Relaxed crystal structures

PSCl3 (Pnma), relaxed in r2SCAN+D4:
{"group": "Pnma", "cell": {"a": 10.605, "b": 10.015, "c": 5.826}, "sites": [["P", "4c", 0.1778, 0.25, 0.157], ["S", "4c", 0.3308, 0.25, 0.9888], ["Cl", "4c", 0.0192, 0.25, 0.9659], ["Cl", "8d", 0.1524, 0.0921, 0.366]]}

(SCl2)(POCl3) (P21/m), relaxed in r2SCAN+D4:
{"group": "P2_1/m", "cell": {"a": 6.492, "b": 7.269, "c": 9.864, "beta": 104.58}, "sites": [["P", "2e", 0.4005, 0.25, 0.208], ["O", "2e", 0.3574, 0.25, 0.3455], ["Cl", "2e", 0.7099, 0.25, 0.2111], ["Cl", "4f", 0.2795, 0.0355, 0.0865], ["S", "2e", 0.077, 0.25, 0.5265], ["Cl", "2e", 0.829, 0.25, 0.6156], ["Cl", "2e", 0.3343, 0.25, 0.6935]]}

(SCl2)(POCl3) (P21/m), relaxed in r2SCAN+D4:
{"group": "P2_1/m", "cell": {"a": 6.008, "b": 6.706, "c": 10.749, "beta": 101.61}, "sites": [["P", "2e", 0.3372, 0.25, 0.21], ["O", "2e", 0.1972, 0.25, 0.306], ["Cl", "2e", 0.6709, 0.25, 0.2734], ["Cl", "4f", 0.2812, 0.0166, 0.0915], ["S", "2e", 0.1806, 0.25, 0.5641], ["Cl", "2e", 0.5243, 0.25, 0.5995], ["Cl", "2e", 0.1105, 0.25, 0.7415]]}

(SCl2)(POCl3) (P-1), relaxed in r2SCAN+D4:
{"group": "P-1", "cell": {"a": 5.977, "b": 6.677, "c": 10.756, "alpha": 79.97, "beta": 102.92, "gamma": 90.34}, "sites": [["P", "2i", 0.3322, 0.3146, 0.1988], ["O", "2i", 0.188, 0.285, 0.2928], ["Cl", "2i", 0.6682, 0.2888, 0.2703], ["Cl", "2i", 0.2733, 0.1194, 0.0735], ["Cl", "2i", 0.2841, 0.5874, 0.0827], ["S", "2i", 0.1753, 0.2482, 0.5547], ["Cl", "2i", 0.5226, 0.2304, 0.5994], ["Cl", "2i", 0.0988, 0.2147, 0.732]]}

(SCl2)(POCl3) (P-1), relaxed in r2SCAN+rVV10:
{"group": "P-1", "cell": {"a": 5.934, "b": 6.592, "c": 10.636, "alpha": 80.02, "beta": 103.17, "gamma": 90.24}, "sites": [["P", "2i", 0.3317, 0.3181, 0.1989], ["O", "2i", 0.1851, 0.2908, 0.293], ["Cl", "2i", 0.6702, 0.2933, 0.2729], ["Cl", "2i", 0.2749, 0.1168, 0.0744], ["Cl", "2i", 0.2825, 0.5922, 0.0787], ["S", "2i", 0.1749, 0.2463, 0.5553], ["Cl", "2i", 0.5255, 0.2291, 0.6002], ["Cl", "2i", 0.101, 0.2083, 0.7355]]}

(SBr2)(POBr3) (P-1), relaxed in r2SCAN+D4:
{"group": "P-1", "cell": {"a": 6.202, "b": 7.145, "c": 11.341, "alpha": 79.34, "beta": 102.12, "gamma": 90.45}, "sites": [["P", "2i", 0.3405, 0.2962, 0.2008], ["O", "2i", 0.2056, 0.2574, 0.2935], ["Br", "2i", 0.694, 0.2632, 0.2671], ["Br", "2i", 0.2641, 0.1138, 0.0622], ["Br", "2i", 0.2873, 0.5845, 0.0914], ["S", "2i", 0.1623, 0.2487, 0.5409], ["Br", "2i", 0.5224, 0.2368, 0.5948], ["Br", "2i", 0.061, 0.2432, 0.7162]]}

PN3S2Cl4 (P21/m), relaxed in r2SCAN+D4:
{"group": "P2_1/m", "cell": {"a": 5.638, "b": 9.833, "c": 8.095, "beta": 110.21}, "sites": [["P", "2e", 0.2644, 0.25, 0.9375], ["N", "4f", 0.2182, 0.3876, 1.028], ["S", "4f", 1.2607, 0.3944, 0.2314], ["N", "2e", 1.2401, 0.25, 0.316], ["Cl", "4f", 0.6671, 0.4405, 0.3498], ["Cl", "2e", 0.6099, 0.25, 0.9216], ["Cl", "2e", 1.0318, 0.25, 0.6929]]}

(SOCl2)(POCl3) (P21), relaxed in r2SCAN+D4:
{"group": "P2_1", "cell": {"a": 5.882, "b": 7.218, "c": 10.805, "beta": 97.75}, "sites": [["P", "2a", 0.3355, 0.23, 0.2072], ["O", "2a", 0.2053, 0.2326, 0.3128], ["Cl", "2a", 0.6745, 0.2367, 0.2506], ["Cl", "2a", 0.2745, 1.0061, 0.0988], ["Cl", "2a", 0.2622, 0.4416, 0.089], ["S", "2a", 0.2086, 0.2089, 0.5723], ["O", "2a", 0.0883, 0.0396, 0.5371], ["Cl", "2a", 0.562, 0.1526, 0.5877], ["Cl", "2a", 0.1893, 0.2429, 0.7661]]}

(SOCl2)(POCl3) (P1), relaxed in r2SCAN+D4:
{"group": "P1", "cell": {"a": 5.85, "b": 7.118, "c": 11.016, "alpha": 81.73, "beta": 98.59, "gamma": 90.14}, "sites": [["P", "1a", 0.334, 0.305, 0.2], ["P", "1a", 0.6726, 0.6623, 0.8064], ["O", "1a", 0.1962, 0.2726, 0.3007], ["O", "1a", 0.8115, 0.6938, 0.7062], ["Cl", "1a", 0.6736, 0.2947, 0.2516], ["Cl", "1a", 0.3334, 0.685, 0.7549], ["Cl", "1a", 0.2755, 0.1165, 0.0801], ["Cl", "1a", 0.724, 0.4051, 0.9081], ["Cl", "1a", 0.2703, 0.5565, 0.0927], ["Cl", "1a", 0.7412, 0.8426, 0.9309], ["S", "1a", 0.2169, 0.189, 0.5614], ["S", "1a", 0.7883, 0.717, 0.447], ["O", "1a", 0.1032, 0.0209, 0.5271], ["O", "1a", 0.9084, 0.5369, 0.4821], ["Cl", "1a", 0.5748, 0.1314, 0.5911], ["Cl", "1a", 0.4321, 0.6629, 0.4223], ["Cl", "1a", 0.1768, 0.1931, 0.7494], ["Cl", "1a", 0.8199, 0.8011, 0.2574]]}
